Relaxed point defects in Cr2GeC (Pmmn)

Each is one defect in a periodic cell, named by the atoms that it adds and removes. Nearby atoms may have rearranged, and its site needn't be the most stable one. Unless it was free, the lattice is the bulk crystal's, which may come from another functional.

One Ge vacancy (C16Cr32Ge15, net moment 0.6 μB), relaxed in r2SCAN:
63
Lattice="5.9662 7.7207 0 5.9662 -7.7207 0 -5.9662 0 -8.3199" pbc="T T T"
Cr -2.237 -2.895 -7.871
Cr 3.729 -2.895 -7.871
Cr 0.746 -6.756 -7.814
Cr 0.746 -2.898 -7.828
Cr -2.235 0.965 -7.794
Cr 0.746 0.965 -7.817
Cr 3.726 0.965 -7.794
Cr 0.746 4.829 -7.828
C -2.227 -0.98 -7.493
C 0.746 -0.97 -7.496
C 3.719 -0.98 -7.493
C -2.227 2.91 -7.493
C 0.746 2.9 -7.496
C 3.719 2.91 -7.493
C 0.746 -4.84 -7.424
C 0.746 6.77 -7.424
Cr 2.27 -4.7 -6.084
Cr 5.188 -1.09 -6.084
Cr -0.746 -0.969 -6.097
Cr 2.238 -0.969 -6.097
Cr -0.746 2.899 -6.097
Cr 2.238 2.899 -6.097
Cr 5.188 3.02 -6.084
Cr 2.27 6.631 -6.084
Ge -2.421 0.965 -4.983
Ge 3.913 0.965 -4.983
Ge 0.746 -2.852 -4.904
Ge 3.729 -2.895 -4.9
Ge 0.746 0.965 -4.93
Ge 0.746 4.783 -4.904
Ge 3.729 4.825 -4.9
Ge 2.135 -4.854 -3.414
Ge 5.199 -4.88 -3.397
Ge -0.767 -0.911 -3.397
Ge 2.259 -0.911 -3.397
Ge 5.323 -0.936 -3.414
Ge 8.101 -0.936 -3.414
Ge 2.259 2.841 -3.397
Ge 5.323 2.866 -3.414
Cr 3.715 -6.756 -2.216
Cr 6.712 -3.002 -2.202
Cr 3.729 -2.895 -2.239
Cr 0.746 -2.789 -2.202
Cr 0.746 0.965 -2.194
Cr 3.742 0.965 -2.216
Cr 6.712 0.965 -2.182
Cr 3.729 4.825 -2.239
C 5.218 -6.756 -0.799
C 2.234 -2.882 -0.833
C 5.224 -2.908 -0.833
C 8.2 -2.908 -0.833
C 2.24 0.965 -0.799
C 5.218 0.965 -0.807
C 8.206 0.965 -0.807
C 5.224 4.838 -0.833
Cr 5.232 -4.836 -0.453
Cr 2.225 -0.955 -0.453
Cr 5.225 -0.968 -0.494
Cr 8.199 -0.968 -0.494
Cr 2.225 2.885 -0.453
Cr 5.225 2.899 -0.494
Cr 8.199 2.899 -0.494
Cr 5.232 6.766 -0.453
